Relaxed surfaces of LiMnAsO4 (Pnma)

Miller indices refer to the conventional cell with roughly a = 10.7 Å, b = 6.2 Å, c = 4.9 Å. A slab's termination, or an adsorbate's site, needn't be the most stable one. Unless it was free, the lattice is the bulk crystal's, which may come from another functional.

A (101) slab (12 As, 12 Li, 12 Mn and 48 O atoms), relaxed in r2SCAN+U:
84
Lattice="6.1638 0 0 0 11.8062 0 0 0 27.6881" pbc="T T F"
Li 2.893 1.712 7.465
O 2.969 5.658 7.648
Li 6.042 7.754 7.634
O 0.177 5.849 7.657
O 1.57 0.498 7.759
O 4.548 0.819 8.185
Mn 4.68 4.867 8.433
As 1.627 6.144 8.521
O 1.514 7.841 8.676
O 4.702 8.535 8.715
Mn 4.589 10.651 8.78
O 3.289 3 8.948
O 5.897 3.15 9.092
As 1.528 11.779 9.316
As 4.65 2.038 9.369
O 0.228 10.734 9.706
O 2.821 10.733 9.761
O 1.577 5.434 10.071
Mn 1.551 3.261 10.239
O 4.637 6.035 10.161
As 4.643 7.723 10.197
Mn 1.545 9.015 10.447
O 1.512 1.119 10.566
O 4.626 1.4 10.922
O 3.311 8.116 11.171
O 5.96 8.099 11.207
Li 0.025 0.024 11.639
Li 3.043 0.009 11.637
Li 0.048 5.911 11.589
Li 3.068 5.896 11.576
O 0.235 3.749 12.078
O 2.881 3.746 12.071
O 1.532 10.417 12.276
O 4.623 10.692 12.614
Mn 4.64 2.752 12.746
Mn 4.627 8.574 12.994
As 1.559 4.156 13.077
O 1.56 5.85 13.109
O 4.639 6.343 13.108
O 3.303 1.039 13.515
O 5.938 1.039 13.529
As 1.536 9.751 13.809
As 4.618 0.01 13.879
O 0.221 8.722 14.174
O 2.856 8.721 14.159
O 1.556 3.418 14.58
O 4.641 3.91 14.579
As 4.641 5.605 14.611
Mn 1.545 1.187 14.694
Mn 1.558 7.008 14.942
O 1.541 10.875 15.074
O 4.614 11.15 15.412
O 3.317 6.012 15.61
O 5.963 6.013 15.617
Li 3.107 9.737 16.049
Li 3.129 3.849 16.098
Li 6.15 3.865 16.112
Li 6.125 9.751 16.052
O 0.23 1.643 16.517
O 2.879 1.662 16.481
O 1.544 8.361 16.766
O 4.594 8.641 17.122
Mn 4.628 0.745 17.241
Mn 4.633 6.5 17.449
As 1.562 2.037 17.492
O 1.555 3.725 17.527
O 4.659 4.327 17.617
O 5.902 10.834 17.928
O 3.31 10.832 17.982
As 1.568 7.722 18.319
As 4.609 9.787 18.372
O 2.815 6.61 18.596
O 0.207 6.76 18.74
Mn 1.507 10.915 18.908
O 1.62 1.225 18.973
O 4.596 1.92 19.012
As 4.71 3.616 19.167
Mn 1.598 4.893 19.255
O 1.466 8.941 19.503
O 4.651 9.262 19.929
O 3.259 3.911 20.031
O 6.05 4.102 20.04
Li 2.961 2.005 20.054
Li 5.973 8.048 20.222

A (101) slab (12 As, 12 Li, 12 Mn and 48 O atoms, net moment 2 μB), relaxed in r2SCAN+U with the first 28 atoms held:
84
Lattice="6.1638 0 0 0 11.8062 0 0 0 27.1901" pbc="T T F"
O 0.22 3.74 11.609
O 2.861 3.74 11.609
O 1.541 10.42 11.743
O 4.623 10.702 12.136
Mn 4.623 2.736 12.278
Mn 4.623 8.574 12.421
As 1.541 4.156 12.608
O 1.541 5.849 12.617
O 4.623 6.33 12.574
O 3.302 1.036 13.075
O 5.943 1.036 13.075
As 1.541 9.751 13.28
As 4.623 0.008 13.412
O 0.22 8.723 13.618
O 2.861 8.723 13.618
O 1.541 3.429 14.119
O 4.623 3.911 14.075
As 4.623 5.604 14.084
Mn 1.541 1.185 14.271
Mn 1.541 7.023 14.414
O 1.541 10.864 14.556
O 4.623 11.146 14.949
O 3.302 6.02 15.083
O 5.943 6.02 15.083
Li 0 3.856 15.581
Li 3.082 3.856 15.581
Li 0 9.759 15.581
Li 3.082 9.759 15.581
O 1.541 0.532 7.17
O 0.096 5.525 7.294
O 2.986 5.525 7.294
O 4.623 0.766 7.843
Mn 4.623 4.697 8.001
As 1.541 6.046 8.063
O 1.541 7.702 8.229
O 4.623 8.639 8.249
Mn 4.623 10.632 8.268
O 3.401 3.215 8.613
O 5.845 3.215 8.613
As 1.541 11.805 8.687
As 4.623 2.033 8.912
O 0.248 10.743 9.2
O 2.834 10.743 9.2
O 4.623 6.038 9.624
As 4.623 7.738 9.645
Mn 1.541 3.233 9.698
O 1.541 5.366 9.653
Mn 1.541 8.983 9.811
O 1.541 1.124 10
O 4.623 1.45 10.499
O 3.302 8.089 10.688
O 5.943 8.089 10.688
Li 0.068 5.899 10.937
Li 3.014 5.899 10.937
Li 0.049 0.004 11.011
Li 3.033 0.004 11.011
O 0.196 1.677 16.115
O 2.886 1.677 16.115
O 1.541 8.363 16.294
Mn 4.623 0.666 16.718
O 4.623 8.705 16.715
Mn 4.623 6.538 16.818
As 1.541 2.105 17.044
O 1.541 3.804 17.029
O 4.623 4.358 17.181
As 1.541 7.674 17.803
O 3.29 10.84 17.751
O 5.956 10.84 17.751
As 4.623 9.804 18.005
O 0.212 6.665 18.231
O 2.87 6.665 18.231
O 1.541 1.401 18.6
O 4.623 1.909 18.63
As 4.623 3.637 18.696
Mn 1.541 4.877 18.774
Mn 1.541 10.963 18.966
O 1.541 8.781 19.137
O 4.623 9.032 19.503
O 3.204 3.908 19.603
O 6.042 3.908 19.603
Li 0.073 1.877 19.668
Li 3.009 1.877 19.668
Li 3.159 7.985 19.787
Li 6.086 7.985 19.787

A (010) slab (8 As, 8 Li, 8 Mn and 32 O atoms), relaxed in r2SCAN+U:
56
Lattice="4.9157 0 0 0 10.7341 0 0 0 26.6076" pbc="T T F"
Li 2.612 5.63 7.309
O 3.811 7.243 7.397
O 3.313 2.157 7.501
O 4.041 4.823 8.453
O 3.301 10.227 8.545
As 2.718 1.076 8.626
As 4.63 6.406 8.609
O 1.394 6.496 8.555
O 1.05 1.124 8.787
Mn 4.841 2.889 8.803
Mn 2.541 8.387 8.778
O 3.903 7.046 10.028
Li 4.861 0.08 10.108
O 3.523 1.663 10.071
O 1.116 3.666 10.416
Li 2.549 5.466 10.377
O 1.362 8.938 10.44
O 3.631 4.392 11.732
O 3.752 9.719 11.728
As 2.077 9.773 11.748
O 1.366 0.57 11.792
Mn 2.525 2.377 11.751
As 0.393 4.422 11.76
O 1.11 5.959 11.799
Mn 4.859 7.767 11.801
O 1.104 3.596 13.073
O 1.355 8.969 13.076
Li 4.9 0.024 13.24
Li 2.443 5.343 13.367
O 3.562 1.772 13.534
O 3.813 7.133 13.531
As 2.851 0.946 14.847
O 3.824 4.798 14.816
Mn 2.402 8.334 14.806
O 3.568 10.142 14.808
O 1.174 0.976 14.876
Mn 0.068 2.991 14.855
As 4.535 6.328 14.859
O 1.294 6.383 14.88
O 3.574 1.701 16.191
O 3.82 7.164 16.167
Li 0.092 10.637 16.229
O 1.065 3.705 16.536
Li 2.404 5.286 16.497
O 1.446 9.056 16.579
Mn 2.383 2.478 17.803
O 3.507 4.242 17.82
Mn 0.083 7.714 17.829
As 0.259 4.291 17.981
As 2.172 9.695 17.998
O 0.842 5.874 18.064
O 3.851 9.605 18.053
O 1.583 0.544 18.154
O 0.855 3.21 19.106
O 1.353 8.858 19.21
Li 0.154 10.471 19.298

A (201) slab (12 As, 12 Li, 12 Mn and 48 O atoms), relaxed in r2SCAN+U with the first 36 atoms held:
84
Lattice="6.1638 0 0 0 14.5561 0 0 0 25.7345" pbc="T T F"
Mn 1.541 3.478 10.801
O 4.623 8.896 10.765
O 4.623 1.513 10.879
Li 0 0 11.055
Li 3.082 0 11.055
O 1.541 13.043 11.23
O 1.541 5.66 11.344
Mn 4.623 11.078 11.308
O 4.623 6.132 11.451
O 4.623 13.19 11.691
As 4.623 7.741 11.979
O 0.22 10.853 12.493
O 2.861 10.853 12.493
As 1.541 11.935 12.487
O 0.22 3.406 12.677
O 2.861 3.406 12.677
Mn 1.541 8.99 12.729
Li 0 5.618 12.867
Li 3.082 5.618 12.867
Mn 4.623 2.246 13.005
O 3.302 7.83 13.058
O 5.943 7.83 13.058
O 3.302 0.383 13.241
O 5.943 0.383 13.241
As 4.623 13.857 13.247
As 1.541 3.495 13.755
O 1.541 12.601 14.044
O 1.541 5.104 14.283
Mn 1.541 0.158 14.426
O 4.623 5.576 14.39
O 4.623 12.749 14.504
Li 0 11.236 14.68
Li 3.082 11.236 14.68
Mn 4.623 7.758 14.933
O 1.541 9.723 14.855
O 1.541 2.34 14.969
O 4.623 12.402 7.222
O 1.541 2.125 7.726
Li 3.204 3.544 7.664
Li 6.041 3.544 7.664
O 4.623 4.847 7.688
Mn 4.623 14.363 7.849
O 4.623 9.547 7.925
O 4.623 1.94 8.103
As 4.623 11.156 8.346
As 1.541 0.875 8.825
O 0.273 14.271 8.769
O 2.809 14.271 8.769
O 0.14 6.729 9.136
O 2.942 6.729 9.136
Mn 1.541 12.418 9.213
Mn 4.623 5.568 9.297
Li 3.289 8.761 9.27
Li 5.956 8.761 9.27
O 3.284 11.328 9.429
O 5.962 11.328 9.429
As 4.623 2.643 9.659
O 3.305 3.714 9.714
O 5.94 3.714 9.714
As 1.541 6.801 10.093
O 1.541 1.352 10.452
O 1.541 8.435 10.602
O 4.623 2.814 15.133
O 4.623 9.93 15.395
As 4.623 4.447 15.668
O 0.239 7.572 16.172
O 2.842 7.572 16.172
As 1.541 8.655 16.156
O 0.191 0.008 16.267
O 2.891 0.008 16.267
Mn 1.541 5.705 16.271
Li 0.177 2.485 16.429
Li 2.905 2.485 16.429
Mn 4.623 13.412 16.5
O 3.217 4.5 16.614
O 6.029 4.5 16.614
O 3.345 11.674 16.947
O 5.9 11.674 16.947
As 4.623 10.344 17.074
As 1.541 0.128 17.328
O 1.541 9.674 17.544
Mn 1.541 11.557 17.512
O 1.541 1.682 17.893
O 1.541 13.298 18.316

A (121) slab (20 As, 20 Li, 20 Mn and 80 O atoms), relaxed in r2SCAN+U:
140
Lattice="11.6039 0 0 4.1649 11.0472 0 0 0 26.9111" pbc="T T F"
O 5.844 3.492 7.264
O 0.514 0.502 7.386
O 13.485 10.684 7.583
O 6.153 0.733 7.808
As 13.637 5.758 7.827
O 8.829 8.088 8.022
Mn 10.128 9.756 8.098
Mn 7.337 4.56 8.17
Li 6.245 11.014 8.192
As 10.751 0.26 8.254
O 14.227 7.346 8.282
O 11.692 8.575 8.335
As 5.734 2.258 8.398
O 6.554 6.427 8.429
O 6.23 9.135 8.392
Li 8.18 1.02 8.583
Li 10.748 6.979 8.594
Li 4.5 6.632 8.653
O 9.278 4.809 8.847
O 3.382 4.913 8.751
O 12.169 5.506 8.783
As 7.327 7.917 8.754
Mn 13.317 9.037 8.864
Mn 11.24 3.579 9.006
O 10.245 1.697 9.05
O 4.336 2.215 9.351
O 7.126 2.695 9.362
O 15.038 10.082 9.517
O 1.443 2.87 9.699
O 9.619 10.087 10.107
O 12.354 10.853 10.138
O 2.112 0.23 10.204
Mn 3.349 3.841 10.244
Mn 5.285 9.357 10.367
As 9.425 5.263 10.496
O 10.09 6.812 10.535
O 4.507 7.294 10.534
O 7.35 7.964 10.475
Li 12.079 6.124 10.811
O 13.328 7.997 10.843
Li 4.201 0.68 10.862
Li 9.916 0.663 10.907
As 1.561 1.67 10.885
O 10.701 4.258 11.018
As 10.943 10.672 11.012
Li 6.317 6.395 11.088
O 7.976 5.047 11.313
O 2.482 5.403 11.288
As 3.036 7.022 11.307
O 5.174 4.22 11.361
Mn 7.121 2.929 11.468
Mn 9.097 8.451 11.559
O 6.165 1.041 11.709
O 2.907 2.342 11.737
O 11.777 1.463 11.805
O 8.945 2.092 12.25
O 11.01 9.543 12.286
O 5.396 9.455 12.49
O 8.141 10.252 12.494
Mn 10.856 3.201 12.863
O 13.792 10.592 12.85
As 5.276 4.641 13.008
O 11.896 6.635 13.022
O 3.109 7.375 12.983
Mn 12.826 8.67 12.97
O 5.896 6.223 13.056
O 9.152 7.348 13.377
As 6.727 10.076 13.368
Li 5.799 0.001 13.454
Li 11.601 0.001 13.453
As 9.035 0.973 13.54
O 6.609 3.702 13.529
Li 7.881 5.525 13.452
Li 13.682 5.526 13.454
Mn 2.936 2.379 13.937
O 12.653 3.674 13.923
O 3.866 4.414 13.885
O 9.866 4.826 13.851
As 10.485 6.409 13.898
Mn 4.906 7.848 14.045
O 1.97 0.458 14.056
O 7.621 0.798 14.412
O 10.366 1.594 14.417
O 4.751 1.506 14.622
O 6.817 8.957 14.657
O 3.985 9.586 15.101
O 12.854 8.707 15.17
O 9.597 10.009 15.198
Mn 6.664 2.599 15.348
Mn 8.641 8.12 15.439
O 10.587 6.83 15.545
As 12.725 4.027 15.599
O 13.279 5.646 15.618
O 7.786 6.001 15.593
Li 9.444 4.655 15.819
As 4.819 0.377 15.895
O 5.061 6.791 15.889
As 14.201 9.379 16.022
Li 5.846 10.386 16.001
Li 11.561 10.37 16.046
O 2.435 3.053 16.063
Li 3.683 4.922 16.095
O 8.411 3.086 16.432
O 11.255 3.755 16.372
O 5.672 4.237 16.372
As 6.337 5.786 16.411
Mn 10.478 1.692 16.541
Mn 12.413 7.208 16.663
O 13.65 10.819 16.703
O 3.408 0.196 16.769
O 6.144 0.963 16.8
O 14.319 8.178 17.208
O 0.724 0.966 17.39
O 8.636 8.355 17.545
O 11.426 8.834 17.556
Mn 4.522 7.469 17.901
O 5.517 9.351 17.857
Mn 2.445 2.012 18.043
O 3.593 5.543 18.125
O 6.484 6.241 18.06
As 8.435 3.133 18.153
O 12.38 6.136 18.155
Li 5.013 4.071 18.313
Li 11.261 4.416 18.254
Li 7.583 10.03 18.325
O 9.532 1.914 18.514
O 9.207 4.622 18.479
As 10.028 8.79 18.509
O 4.07 2.473 18.572
O 1.534 3.703 18.624
Li 9.516 0.035 18.715
Mn 8.425 6.489 18.738
As 5.011 10.789 18.653
Mn 5.634 1.294 18.809
O 6.933 2.961 18.885
As 2.125 5.291 19.08
O 9.609 10.316 19.099
O 2.278 0.364 19.324
O 15.247 10.547 19.521
O 9.918 7.557 19.643
